Relaxed surfaces of Sb8Se3 (R-3m)

Miller indices refer to the conventional cell with roughly a = 4.3 Å, c = 63.1 Å. A slab's termination, or an adsorbate's site, needn't be the most stable one. Unless it was free, the lattice is the bulk crystal's, which may come from another functional.

A (0 1 -1 41) slab (64 Sb and 24 Se atoms), relaxed in r2SCAN+D4 with the first 44 atoms held:
88
Lattice="4.2047 0 0 2.1024 54.0693 0 0 0 28.3035" pbc="T T F"
Se 4.205 51.014 11.411
Sb 4.205 29.968 11.539
Sb 4.205 40.481 11.45
Sb 4.205 19.453 11.621
Sb 4.205 8.956 11.747
Se 4.205 3.796 12.016
Sb 2.102 52.704 12.286
Sb 2.102 42.207 12.411
Sb 2.102 31.692 12.494
Se 2.102 10.647 12.622
Sb 2.102 21.18 12.582
Se 2.102 47.662 12.835
Sb 2.102 37.129 12.874
Sb 2.102 16.101 13.045
Sb 2.102 26.617 12.963
Sb 2.102 5.605 13.171
Se 2.102 0.444 13.44
Sb 4.205 49.353 13.709
Sb 4.205 38.856 13.835
Sb 4.205 28.341 13.917
Se 4.205 7.295 14.045
Sb 4.205 17.828 14.006
Sb 4.205 33.777 14.298
Se 4.205 44.311 14.258
Sb 4.205 23.265 14.386
Sb 4.205 12.75 14.469
Sb 4.205 2.253 14.594
Se 2.102 51.162 14.864
Sb 2.102 46.001 15.133
Sb 2.102 24.989 15.341
Sb 2.102 35.504 15.258
Sb 2.102 14.477 15.43
Se 2.102 3.943 15.469
Sb 2.102 30.426 15.721
Se 2.102 40.959 15.682
Sb 2.102 19.913 15.81
Sb 2.102 9.398 15.892
Sb 4.205 52.971 16.018
Se 4.205 47.81 16.287
Sb 4.205 42.65 16.557
Sb 4.205 32.153 16.682
Sb 4.205 21.638 16.764
Se 4.205 0.592 16.893
Sb 4.205 11.125 16.853
Se 4.205 6.692 7.179
Sb 2.102 8.449 8.165
Se 2.102 3.473 8.472
Sb 4.205 36.77 8.849
Sb 4.205 47.229 8.937
Sb 4.205 26.218 8.965
Se 4.205 10.138 9.19
Sb 4.205 5.128 9.274
Sb 2.102 38.508 9.598
Se 4.205 0.267 9.985
Sb 2.102 27.81 10.048
Sb 2.102 43.718 9.992
Sb 2.102 48.772 10.081
Sb 2.102 22.773 10.204
Sb 2.102 33.35 10.158
Sb 2.102 12.254 10.444
Se 2.102 7.119 10.497
Sb 2.102 1.932 10.83
Se 4.205 13.793 11.133
Sb 4.205 45.351 11.08
Sb 4.205 24.44 11.204
Sb 4.205 35.037 11.155
Sb 4.205 16.569 17.148
Sb 4.205 27.166 17.099
Sb 4.205 6.255 17.223
Se 4.205 37.813 17.171
Sb 2.102 49.674 17.473
Se 2.102 44.487 17.806
Sb 2.102 39.352 17.86
Sb 2.102 18.256 18.146
Sb 2.102 28.832 18.1
Sb 2.102 2.834 18.223
Sb 2.102 7.888 18.312
Sb 2.102 23.796 18.255
Se 4.205 51.339 18.319
Sb 2.102 13.097 18.706
Sb 4.205 46.477 19.029
Se 4.205 41.468 19.113
Sb 4.205 25.388 19.338
Sb 4.205 4.377 19.366
Sb 4.205 14.836 19.455
Se 2.102 48.133 19.832
Sb 2.102 43.157 20.139
Se 4.205 44.914 21.124

A (0 2 -2 13) slab (56 Sb and 21 Se atoms), relaxed in r2SCAN+D4 with the first 28 atoms held:
77
Lattice="4.2047 0 0 2.1024 45.1263 0 0 0 26.0097" pbc="T T F"
Se 4.205 36.213 10.859
Sb 2.102 5.733 11.143
Sb 2.102 19.681 11.167
Sb 4.205 2.99 11.415
Se 4.205 16.894 11.422
Sb 2.102 34.131 11.378
Sb 2.102 1.111 12.009
Sb 2.102 15.096 12.047
Se 4.205 32.333 12.002
Sb 2.102 29.545 12.257
Sb 2.102 43.493 12.281
Se 4.205 13.013 12.565
Sb 4.205 27.66 12.849
Sb 4.205 41.608 12.873
Sb 2.102 10.931 13.083
Sb 2.102 24.916 13.121
Se 2.102 38.82 13.128
Se 4.205 9.133 13.708
Sb 4.205 23.037 13.715
Sb 4.205 37.022 13.752
Sb 2.102 6.346 13.963
Sb 2.102 20.293 13.986
Se 2.102 34.94 14.271
Sb 4.205 4.46 14.555
Sb 4.205 18.408 14.578
Sb 2.102 1.716 14.826
Se 2.102 15.62 14.834
Sb 4.205 32.857 14.789
Sb 2.102 23.327 7.297
Sb 2.102 9.598 7.528
Se 2.102 37.521 7.691
Sb 4.205 7.701 7.817
Sb 4.205 21.461 7.773
Sb 4.205 35.747 8.19
Sb 2.102 4.767 8.297
Se 2.102 18.28 8.361
Sb 4.205 2.855 8.52
Sb 4.205 16.609 8.763
Se 2.102 33.706 8.82
Sb 2.102 0.045 9.129
Sb 4.205 31.245 9.218
Sb 2.102 43.269 9.4
Se 2.102 14.298 9.507
Sb 2.102 29.296 9.455
Sb 4.205 12.245 9.735
Sb 4.205 26.476 9.839
Sb 2.102 24.549 10.021
Se 4.205 40.286 10.03
Se 2.102 10.398 10.286
Sb 2.102 38.535 10.301
Sb 4.205 7.685 10.708
Sb 4.205 21.615 10.709
Se 2.102 31.021 15.39
Sb 2.102 44.937 15.394
Sb 4.205 13.728 15.464
Sb 4.205 27.851 15.76
Sb 4.205 42.066 15.843
Sb 2.102 25.937 15.974
Se 2.102 11.78 16.064
Se 4.205 37.591 16.324
Sb 4.205 9.399 16.448
Sb 4.205 23.159 16.645
Se 2.102 7.721 16.784
Sb 2.102 21.265 16.84
Sb 2.102 40.447 16.824
Sb 2.102 35.711 16.939
Sb 4.205 4.681 17.432
Sb 2.102 16.373 17.405
Sb 4.205 18.365 17.42
Se 4.205 33.791 17.376
Sb 2.102 2.77 17.692
Sb 2.102 31.409 18.058
Sb 2.102 45.077 18.298
Se 4.205 29.821 18.557
Sb 4.205 43.145 18.564
Sb 2.102 11.736 18.831
Se 4.205 13.313 19.107

A (0 1 -1 35) slab (56 Sb and 21 Se atoms), relaxed in r2SCAN+D4 with the first 33 atoms held:
77
Lattice="4.2047 0 0 2.1024 47.4517 0 0 0 27.6439" pbc="T T F"
Sb 4.205 10.205 11.621
Sb 2.102 22.457 11.722
Sb 2.102 27.907 11.775
Sb 4.205 40.176 11.911
Se 4.205 45.647 12.007
Se 4.205 5.07 12.2
Se 2.102 11.945 12.393
Sb 2.102 17.416 12.488
Sb 4.205 29.685 12.624
Sb 4.205 35.135 12.678
Sb 2.102 47.387 12.778
Sb 2.102 6.945 13.243
Sb 4.205 19.197 13.344
Sb 4.205 24.647 13.397
Sb 2.102 36.916 13.533
Se 2.102 42.387 13.629
Se 2.102 1.81 13.822
Se 4.205 8.685 14.015
Sb 4.205 14.155 14.111
Sb 2.102 26.425 14.247
Sb 2.102 31.875 14.3
Sb 4.205 44.126 14.4
Sb 4.205 3.685 14.866
Sb 2.102 15.937 14.966
Sb 2.102 21.386 15.019
Sb 4.205 33.656 15.156
Se 4.205 39.127 15.251
Se 2.102 46.002 15.444
Se 2.102 5.425 15.637
Sb 2.102 10.895 15.733
Sb 4.205 23.165 15.869
Sb 4.205 28.615 15.922
Sb 2.102 40.866 16.023
Se 4.205 7.68 7.197
Sb 2.102 9.49 8.077
Se 2.102 4.552 8.669
Sb 2.102 34.548 8.687
Se 4.205 11.232 9.003
Sb 4.205 36.351 9.274
Sb 4.205 6.237 9.376
Sb 2.102 24.086 9.378
Sb 4.205 41.831 9.625
Sb 2.102 13.423 10.127
Sb 4.205 31.205 10.195
Se 4.205 1.445 10.358
Sb 4.205 25.71 10.408
Se 2.102 8.302 10.488
Se 4.205 15.002 10.721
Sb 2.102 43.407 10.783
Sb 4.205 20.706 10.875
Sb 2.102 3.128 11.12
Sb 2.102 32.955 11.089
Sb 2.102 38.361 11.065
Sb 2.102 0.408 16.506
Sb 4.205 18.036 16.45
Sb 4.205 12.713 16.572
Sb 2.102 30.385 16.771
Se 2.102 36.048 16.897
Se 4.205 42.736 17.139
Sb 4.205 7.846 17.246
Se 4.205 2.091 17.279
Sb 2.102 19.75 17.373
Sb 2.102 25.434 17.476
Sb 4.205 37.624 17.505
Sb 2.102 9.539 18.24
Sb 2.102 44.771 18.243
Sb 2.102 14.719 18.32
Sb 2.102 4.467 18.424
Sb 4.205 27.154 18.388
Se 2.102 39.833 18.597
Sb 4.205 22.11 18.765
Sb 4.205 16.516 18.918
Se 4.205 46.472 18.949
Sb 4.205 6.072 19.479
Sb 4.205 41.549 19.599
Sb 2.102 23.744 19.788
Se 2.102 43.346 20.457

A (0 1 -1 38) slab (56 Sb and 21 Se atoms), relaxed in r2SCAN+D4 with the first 35 atoms held:
77
Lattice="4.2047 0 0 0 50.7377 0 0 0 27.2428" pbc="T T F"
Sb 0 20.034 11.27
Sb 2.102 42.801 11.421
Sb 0 9.544 11.69
Se 2.102 48.266 11.691
Sb 2.102 32.292 11.799
Sb 2.102 37.738 12.026
Se 0 4.393 12.104
Sb 2.102 21.787 12.182
Sb 2.102 27.232 12.41
Se 2.102 11.259 12.517
Sb 0 49.98 12.518
Sb 2.102 16.723 12.787
Sb 0 39.491 12.938
Sb 2.102 6.234 13.207
Se 0 44.955 13.208
Sb 0 28.982 13.316
Sb 0 34.427 13.543
Se 2.102 1.083 13.621
Sb 0 18.476 13.699
Sb 0 23.921 13.927
Se 0 7.948 14.034
Sb 2.102 46.67 14.035
Sb 0 13.413 14.305
Sb 2.102 36.18 14.455
Sb 0 2.924 14.724
Se 2.102 41.645 14.726
Sb 2.102 25.672 14.833
Sb 2.102 31.117 15.061
Se 0 48.51 15.139
Sb 2.102 15.166 15.216
Sb 2.102 20.611 15.444
Se 2.102 4.638 15.551
Sb 0 43.359 15.553
Sb 2.102 10.103 15.822
Sb 0 32.87 15.972
Se 0 7.192 7.18
Sb 0 37.303 8.018
Sb 2.102 8.939 8.104
Sb 0 26.748 8.471
Se 2.102 4.011 8.571
Sb 2.102 39.106 8.596
Se 0 10.644 9.167
Sb 2.102 44.531 9.194
Sb 0 5.67 9.343
Sb 2.102 33.905 9.421
Sb 2.102 28.367 9.5
Sb 2.102 23.349 9.776
Se 0 0.836 10.153
Sb 2.102 12.828 10.319
Sb 0 35.628 10.366
Se 2.102 7.697 10.513
Sb 0 41.005 10.51
Sb 0 46.031 10.461
Sb 0 25.02 10.76
Sb 0 30.575 10.906
Sb 2.102 2.489 10.96
Se 0 14.379 10.984
Sb 0 22.315 16.324
Se 0 38.508 16.265
Sb 2.102 50.417 16.277
Sb 0 27.888 16.495
Sb 0 11.854 16.741
Se 2.102 45.197 16.726
Sb 0 6.843 16.815
Sb 0 17.241 16.934
Sb 2.102 40.063 16.921
Se 0 1.327 17.09
Sb 2.102 29.574 17.466
Sb 2.102 24.56 17.733
Sb 2.102 18.931 17.786
Sb 0 47.235 17.896
Sb 2.102 8.358 18.046
Se 0 42.251 18.055
Se 2.102 48.885 18.669
Sb 0 26.173 18.782
Sb 2.102 43.957 19.135
Se 0 45.697 20.053

A (0 1 -1 38) slab (56 Sb and 21 Se atoms), relaxed in r2SCAN+D4 with the first 35 atoms held:
77
Lattice="4.2047 0 0 0 50.7377 0 0 0 27.2428" pbc="T T F"
Sb 0 20.034 11.27
Sb 2.102 42.801 11.421
Sb 0 9.544 11.69
Se 2.102 48.266 11.691
Sb 2.102 32.292 11.799
Sb 2.102 37.738 12.026
Se 0 4.393 12.104
Sb 2.102 21.787 12.182
Sb 2.102 27.232 12.41
Se 2.102 11.259 12.517
Sb 0 49.98 12.518
Sb 2.102 16.723 12.787
Sb 0 39.491 12.938
Sb 2.102 6.234 13.207
Se 0 44.955 13.208
Sb 0 28.982 13.316
Sb 0 34.427 13.543
Se 2.102 1.083 13.621
Sb 0 18.476 13.699
Sb 0 23.921 13.927
Se 0 7.948 14.034
Sb 2.102 46.67 14.035
Sb 0 13.413 14.305
Sb 2.102 36.18 14.455
Sb 0 2.924 14.724
Se 2.102 41.645 14.726
Sb 2.102 25.672 14.833
Sb 2.102 31.117 15.061
Se 0 48.51 15.139
Sb 2.102 15.166 15.216
Sb 2.102 20.611 15.444
Se 2.102 4.638 15.551
Sb 0 43.359 15.553
Sb 2.102 10.103 15.822
Sb 0 32.87 15.972
Se 0 7.192 7.181
Sb 0 37.275 8.016
Sb 2.102 8.945 8.1
Sb 0 26.741 8.454
Se 2.102 4.012 8.573
Sb 2.102 39.055 8.666
Se 0 10.645 9.161
Sb 2.102 44.528 9.191
Sb 0 5.675 9.345
Sb 2.102 33.888 9.414
Sb 2.102 28.36 9.483
Sb 2.102 23.335 9.767
Se 0 0.841 10.142
Sb 2.102 12.825 10.314
Sb 0 35.606 10.367
Sb 0 46.053 10.422
Se 2.102 7.696 10.513
Sb 0 41.014 10.515
Sb 0 25.009 10.745
Sb 0 30.573 10.908
Sb 2.102 2.491 10.961
Se 0 14.376 10.983
Sb 0 22.317 16.323
Se 0 38.519 16.266
Sb 2.102 50.415 16.277
Sb 0 27.894 16.508
Sb 0 11.855 16.744
Se 2.102 45.199 16.726
Sb 0 6.84 16.828
Sb 0 17.229 16.943
Sb 2.102 40.073 16.93
Se 0 1.325 17.101
Sb 2.102 29.583 17.472
Sb 2.102 18.929 17.782
Sb 2.102 24.558 17.75
Sb 0 47.225 17.893
Sb 2.102 8.363 18.05
Se 0 42.25 18.073
Se 2.102 48.882 18.668
Sb 0 26.174 18.795
Sb 2.102 43.95 19.143
Se 0 45.699 20.057

A (0 1 -1 20) slab (40 Sb and 15 Se atoms), relaxed in r2SCAN+D4 with the first 21 atoms held:
55
Lattice="4.2047 0 0 0 32.1897 0 0 0 26.0737" pbc="T T F"
Se 0 14.948 10.914
Sb 2.102 26.161 10.853
Sb 2.102 3.735 10.975
Sb 0 5.674 11.354
Sb 2.102 17.025 11.451
Se 0 18.904 11.76
Sb 0 28.702 11.923
Sb 2.102 30.637 12.296
Se 2.102 8.246 12.459
Sb 0 10.124 12.768
Sb 2.102 21.475 12.865
Sb 0 23.415 13.244
Se 2.102 12.202 13.305
Sb 0 0.989 13.366
Sb 2.102 2.928 13.745
Sb 0 14.279 13.843
Se 2.102 16.157 14.151
Sb 2.102 25.956 14.314
Sb 0 27.891 14.688
Se 0 5.5 14.85
Sb 2.102 7.378 15.159
Sb 0 2.223 7.363
Se 2.102 13.565 7.818
Sb 2.102 4.056 7.927
Sb 0 15.471 8.158
Sb 2.102 27.262 8.197
Sb 0 6.766 8.731
Se 2.102 17.397 8.766
Sb 0 29.056 8.856
Sb 0 19.826 9.202
Sb 2.102 8.577 9.401
Se 2.102 21.498 9.42
Sb 2.102 31.602 9.577
Sb 0 1.265 10.092
Se 0 10.976 10.08
Sb 2.102 12.798 10.374
Sb 0 24.263 10.43
Sb 0 18.78 15.06
Sb 2.102 20.664 15.6
Sb 2.102 30.44 15.627
Se 0 9.363 15.781
Sb 0 0.12 16.128
Sb 2.102 11.559 16.281
Se 0 13.348 16.592
Sb 0 23.024 16.609
Se 2.102 2.871 16.905
Sb 2.102 15.902 17.043
Sb 2.102 24.863 16.987
Sb 0 4.557 17.346
Sb 0 17.733 17.699
Sb 0 27.534 17.73
Se 2.102 6.856 17.896
Sb 2.102 29.368 18.306
Sb 0 8.809 18.485
Se 2.102 10.713 18.826

A (0 1 -1 20) slab (40 Sb and 15 Se atoms), relaxed in r2SCAN+D4 with the first 21 atoms held:
55
Lattice="4.2047 0 0 0 32.1897 0 0 0 26.0737" pbc="T T F"
Se 0 14.948 10.914
Sb 2.102 26.161 10.853
Sb 2.102 3.735 10.975
Sb 0 5.674 11.354
Sb 2.102 17.025 11.451
Se 0 18.904 11.76
Sb 0 28.702 11.923
Sb 2.102 30.637 12.296
Se 2.102 8.246 12.459
Sb 0 10.124 12.768
Sb 2.102 21.475 12.865
Sb 0 23.415 13.244
Se 2.102 12.202 13.305
Sb 0 0.989 13.366
Sb 2.102 2.928 13.745
Sb 0 14.279 13.843
Se 2.102 16.157 14.151
Sb 2.102 25.956 14.314
Sb 0 27.891 14.688
Se 0 5.5 14.85
Sb 2.102 7.378 15.159
Sb 0 2.173 7.353
Se 2.102 13.513 7.831
Sb 2.102 4.019 7.9
Sb 0 15.449 8.158
Sb 2.102 27.253 8.196
Sb 0 6.686 8.679
Se 2.102 17.367 8.737
Sb 0 29.054 8.835
Sb 2.102 8.543 8.877
Sb 0 19.803 9.193
Se 2.102 21.476 9.398
Sb 2.102 31.591 9.582
Sb 0 1.26 10.089
Se 0 10.907 10.127
Sb 2.102 12.772 10.375
Sb 0 24.258 10.438
Sb 0 18.773 15.063
Sb 2.102 20.665 15.592
Sb 2.102 30.446 15.624
Se 0 9.391 15.815
Sb 0 0.131 16.123
Sb 2.102 11.617 16.303
Se 0 13.403 16.625
Sb 0 23.014 16.639
Se 2.102 2.9 16.911
Sb 2.102 24.861 16.984
Sb 2.102 15.92 17.091
Sb 0 4.589 17.359
Sb 0 17.758 17.716
Sb 0 27.542 17.733
Se 2.102 6.847 17.967
Sb 2.102 29.38 18.302
Sb 0 8.823 18.438
Se 2.102 10.741 18.827

A (1 2 -3 14) slab (64 Sb and 24 Se atoms), relaxed in r2SCAN+D4 with the first 32 atoms held:
88
Lattice="11.1247 0 0 0 22.093 0 0 0 24.8026" pbc="T T F"
Se 8.741 1.362 10.489
Sb 0 21.919 10.502
Sb 6.357 3.909 10.783
Sb 3.973 5.534 10.797
Sb 1.589 8.036 11.078
Sb 10.33 9.655 11.091
Sb 7.946 12.157 11.371
Sb 5.562 13.783 11.386
Se 3.178 16.33 11.68
Sb 0.795 17.866 11.667
Se 9.535 19.692 11.743
Se 4.768 0.962 11.806
Sb 7.152 21.519 11.818
Sb 2.384 3.509 12.1
Sb 0 5.134 12.114
Sb 8.741 7.636 12.395
Sb 6.357 9.255 12.408
Sb 3.973 11.757 12.688
Sb 1.589 13.383 12.703
Se 10.33 15.93 12.997
Sb 7.946 17.466 12.984
Se 0.795 0.562 13.122
Se 5.562 19.292 13.06
Sb 3.178 21.119 13.135
Sb 9.535 3.109 13.417
Sb 7.152 4.734 13.431
Sb 4.768 7.236 13.712
Sb 2.384 8.855 13.724
Sb 0 11.357 14.005
Sb 8.741 12.983 14.02
Se 6.357 15.529 14.314
Sb 3.973 17.065 14.301
Sb 8.527 13.074 7.536
Sb 6.358 14.945 7.555
Sb 1.279 10.918 7.805
Se 3.772 17.347 7.829
Sb 1.7 18.961 7.825
Se 5.593 2.115 7.984
Sb 7.092 10.443 7.954
Sb 2.215 13.743 7.966
Se 10.267 20.858 8.004
Sb 7.832 0.657 8.127
Sb 3.078 4.667 8.255
Sb 0.944 6.603 8.451
Sb 9.485 8.94 8.467
Sb 4.813 12.811 8.772
Se 0.149 17.21 8.917
Sb 9.058 18.896 9.139
Sb 3.923 0.631 9.259
Se 1.922 2.417 9.251
Sb 10.237 4.65 9.4
Se 6.563 20.692 9.367
Sb 5.537 8.581 9.534
Sb 7.964 6.353 9.695
Se 6.875 16.356 9.739
Sb 3.188 10.15 9.923
Sb 0.674 12.612 10.046
Sb 9.426 14.176 9.955
Sb 4.703 17.95 10.135
Se 2.301 19.975 10.424
Se 1.672 19.009 14.378
Sb 10.394 21.035 14.668
Sb 5.672 2.715 14.847
Sb 3.299 4.28 14.756
Sb 0.785 6.742 14.88
Se 8.223 0.535 15.063
Sb 7.134 10.538 15.107
Sb 9.561 8.311 15.269
Sb 4.861 12.241 15.403
Se 8.534 18.292 15.436
Sb 0.05 16.26 15.543
Se 2.051 14.474 15.552
Sb 6.039 20.089 15.664
Se 3.824 21.775 15.886
Sb 10.285 4.081 16.031
Sb 5.613 7.951 16.336
Sb 3.029 10.288 16.351
Sb 0.895 12.225 16.548
Sb 7.266 16.235 16.675
Sb 1.758 3.149 16.836
Sb 8.006 6.448 16.849
Se 9.504 14.776 16.818
Se 4.831 18.126 16.798
Sb 2.694 5.973 16.997
Sb 2.273 20.023 16.978
Se 0.202 21.637 16.974
Sb 8.739 1.946 17.247
Sb 6.571 3.818 17.267

A (0 1 -1 38) slab (56 Sb and 21 Se atoms), relaxed in r2SCAN+D4 with the first 37 atoms held:
77
Lattice="4.2047 0 0 0 50.7377 0 0 0 28.0849" pbc="T T F"
Sb 0 25.725 11.422
Sb 2.102 43.206 11.691
Sb 0 15.236 11.842
Se 0 20.7 12.112
Sb 2.102 32.717 12.111
Sb 0 4.727 12.22
Sb 0 10.172 12.447
Se 2.102 27.565 12.525
Sb 0 44.959 12.603
Sb 0 50.404 12.831
Sb 2.102 22.414 12.939
Se 0 34.431 12.938
Sb 0 39.895 13.208
Sb 2.102 11.925 13.359
Se 2.102 17.39 13.63
Sb 0 29.406 13.628
Sb 2.102 1.417 13.737
Sb 2.102 6.862 13.964
Se 0 24.255 14.042
Sb 2.102 41.649 14.12
Sb 2.102 47.094 14.348
Sb 0 19.104 14.456
Se 2.102 31.12 14.455
Sb 2.102 36.585 14.726
Sb 0 8.615 14.876
Se 0 14.08 15.147
Sb 2.102 26.096 15.146
Sb 0 48.844 15.254
Sb 0 3.551 15.482
Se 2.102 20.945 15.56
Sb 0 38.338 15.638
Sb 0 43.783 15.865
Sb 2.102 15.794 15.974
Se 0 27.81 15.972
Sb 0 33.275 16.243
Sb 2.102 5.305 16.394
Sb 0 22.786 16.663
Sb 0 2.472 7.416
Se 2.102 30.353 7.597
Sb 2.102 4.19 8.258
Sb 2.102 9.689 8.499
Sb 0 32.117 8.568
Sb 2.102 49.817 8.806
Se 0 27.151 8.974
Sb 0 11.358 9.404
Se 2.102 33.862 9.522
Sb 2.102 28.817 9.728
Sb 0 0.764 9.773
Sb 0 6.393 9.911
Sb 0 46.529 10.196
Se 2.102 24.014 10.608
Sb 0 35.985 10.717
Sb 2.102 8.076 10.885
Se 0 30.847 10.894
Sb 2.102 13.561 11.024
Sb 2.102 3.063 11.145
Sb 2.102 48.203 11.221
Se 2.102 37.479 11.503
Se 2.102 11.024 16.618
Sb 2.102 0.292 16.88
Sb 2.102 45.427 16.937
Sb 2.102 34.952 17.078
Se 0 17.658 17.19
Sb 0 12.533 17.385
Se 2.102 24.493 17.478
Sb 2.102 40.162 17.534
Sb 0 1.986 17.885
Sb 0 41.96 18.086
Sb 0 47.744 18.319
Sb 2.102 19.693 18.353
Se 2.102 14.646 18.567
Se 0 21.355 19.113
Sb 2.102 49.423 19.301
Sb 0 16.394 19.519
Sb 2.102 44.3 19.754
Se 2.102 18.155 20.488
Sb 0 46.003 20.653

A (0 1 -1 35) slab (56 Sb and 21 Se atoms), relaxed in r2SCAN+D4 with the first 40 atoms held:
77
Lattice="4.2047 0 0 2.1024 47.4517 0 0 0 28.7842" pbc="T T F"
Se 4.205 21.016 11.525
Se 2.102 27.891 11.718
Se 4.205 34.766 11.911
Sb 4.205 40.236 12.007
Sb 4.205 5.054 12.143
Sb 4.205 10.504 12.196
Sb 2.102 22.756 12.296
Sb 4.205 29.766 12.762
Sb 4.205 0.016 12.915
Sb 2.102 42.018 12.862
Sb 2.102 12.285 13.052
Se 2.102 17.756 13.147
Se 4.205 24.631 13.34
Se 2.102 31.506 13.533
Sb 2.102 36.976 13.629
Sb 2.102 1.794 13.765
Sb 2.102 7.244 13.818
Sb 4.205 19.496 13.919
Sb 2.102 26.506 14.384
Sb 4.205 38.758 14.484
Sb 4.205 44.207 14.538
Sb 4.205 9.025 14.674
Se 4.205 14.496 14.769
Se 2.102 21.371 14.962
Se 4.205 28.246 15.156
Sb 4.205 33.716 15.251
Sb 4.205 3.984 15.44
Sb 2.102 45.986 15.387
Sb 2.102 16.235 15.541
Sb 4.205 23.246 16.006
Sb 2.102 35.498 16.106
Sb 2.102 40.947 16.16
Sb 2.102 5.765 16.296
Se 2.102 11.236 16.391
Se 4.205 18.111 16.584
Se 2.102 24.986 16.778
Sb 2.102 30.456 16.873
Sb 4.205 42.726 17.009
Sb 2.102 0.724 17.063
Sb 4.205 12.975 17.163
Sb 4.205 2.633 7.404
Sb 2.102 4.389 8.156
Sb 2.102 9.908 8.287
Se 4.205 27.301 8.375
Sb 4.205 46.758 8.9
Sb 4.205 11.53 9.331
Sb 2.102 29.102 9.325
Sb 4.205 6.586 9.742
Sb 4.205 1.02 9.822
Se 2.102 24.141 9.82
Se 4.205 30.875 10.173
Sb 2.102 43.501 10.396
Sb 4.205 25.82 10.524
Sb 2.102 8.299 10.654
Sb 2.102 13.996 10.779
Sb 2.102 3.348 11.135
Sb 2.102 33.144 11.319
Sb 4.205 45.219 11.345
Sb 4.205 15.636 11.774
Sb 2.102 20.049 17.634
Sb 4.205 32.171 17.65
Se 4.205 8.221 17.772
Sb 4.205 2.506 17.918
Sb 4.205 37.439 17.887
Se 2.102 14.808 18.272
Se 4.205 21.731 18.417
Sb 2.102 39.233 18.461
Sb 2.102 44.982 18.523
Sb 2.102 9.748 18.607
Sb 4.205 16.897 19.366
Sb 4.205 46.665 19.508
Se 4.205 11.843 19.738
Sb 4.205 41.604 19.93
Se 2.102 18.562 20.092
Sb 2.102 13.624 20.715
Sb 2.102 43.271 20.865
Se 4.205 15.393 21.568

A (1 0 -1 10) slab (64 Sb and 24 Se atoms), relaxed in r2SCAN+D4 with the first 36 atoms held:
88
Lattice="8.4095 0 0 0 24.3758 0 0 0 26.8306" pbc="T T F"
Sb 2.102 5.47 11.17
Sb 6.307 5.47 11.17
Se 0 22.346 11.278
Se 4.205 22.346 11.278
Sb 0 12.129 11.546
Sb 4.205 12.129 11.546
Se 2.102 18.936 11.836
Se 6.307 18.936 11.836
Sb 0 1.367 12.127
Sb 4.205 1.367 12.127
Se 0 15.526 12.395
Se 4.205 15.526 12.395
Sb 2.102 8.026 12.502
Sb 6.307 8.026 12.502
Sb 2.102 21.68 13.06
Sb 6.307 21.68 13.06
Sb 2.102 11.381 13.375
Sb 6.307 11.381 13.375
Sb 0 3.928 13.456
Sb 4.205 3.928 13.456
Sb 0 18.006 13.77
Sb 4.205 18.006 13.77
Sb 0 7.284 14.328
Sb 4.205 7.284 14.328
Se 2.102 24.16 14.436
Se 6.307 24.16 14.436
Sb 2.102 13.943 14.704
Sb 6.307 13.943 14.704
Se 0 20.749 14.994
Se 4.205 20.749 14.994
Sb 2.102 3.18 15.285
Sb 6.307 3.18 15.285
Se 2.102 17.339 15.553
Se 6.307 17.339 15.553
Sb 0 9.839 15.66
Sb 4.205 9.839 15.66
Sb 4.349 1.235 7.026
Sb 8.267 1.232 7.026
Sb 4.863 4.103 7.261
Sb 7.755 4.101 7.261
Sb 4.234 14.346 7.865
Sb 8.38 14.349 7.864
Sb 6.303 10.817 8.183
Sb 2.102 10.869 8.215
Se 6.308 20.797 8.191
Se 2.101 20.916 8.23
Sb 2.104 0.233 8.535
Se 4.211 16.754 8.599
Se 8.402 16.755 8.602
Sb 6.307 24.344 8.684
Sb 4.258 6.12 9.314
Sb 8.357 6.116 9.314
Se 2.102 13.528 9.417
Se 6.304 13.566 9.474
Sb 0.005 20.146 9.715
Sb 4.198 20.149 9.712
Sb 4.209 9.813 9.857
Sb 8.401 9.817 9.853
Sb 2.103 2.336 10.423
Sb 6.307 2.257 10.38
Sb 2.103 16.314 10.699
Sb 6.305 16.317 10.668
Sb 4.204 23.371 16.132
Sb 0.002 23.368 16.162
Sb 4.204 12.974 16.408
Sb 0 13.053 16.451
Sb 2.098 5.497 16.974
Sb 6.315 5.493 16.977
Sb 2.109 19.537 17.118
Sb 6.302 19.539 17.116
Se 0.003 1.743 17.356
Se 4.205 1.781 17.414
Sb 2.049 9.19 17.517
Sb 6.36 9.194 17.516
Sb 0 15.342 18.147
Se 2.096 22.932 18.232
Se 6.314 22.93 18.228
Sb 4.203 15.077 18.295
Sb 4.205 4.441 18.616
Sb 0.004 4.492 18.648
Se 4.206 18.769 18.601
Se -0.001 18.888 18.64
Sb 2.073 0.964 18.965
Sb 6.337 0.96 18.966
Sb 1.444 11.206 19.57
Sb 6.961 11.209 19.57
Sb 1.958 14.075 19.805
Sb 6.45 14.078 19.804
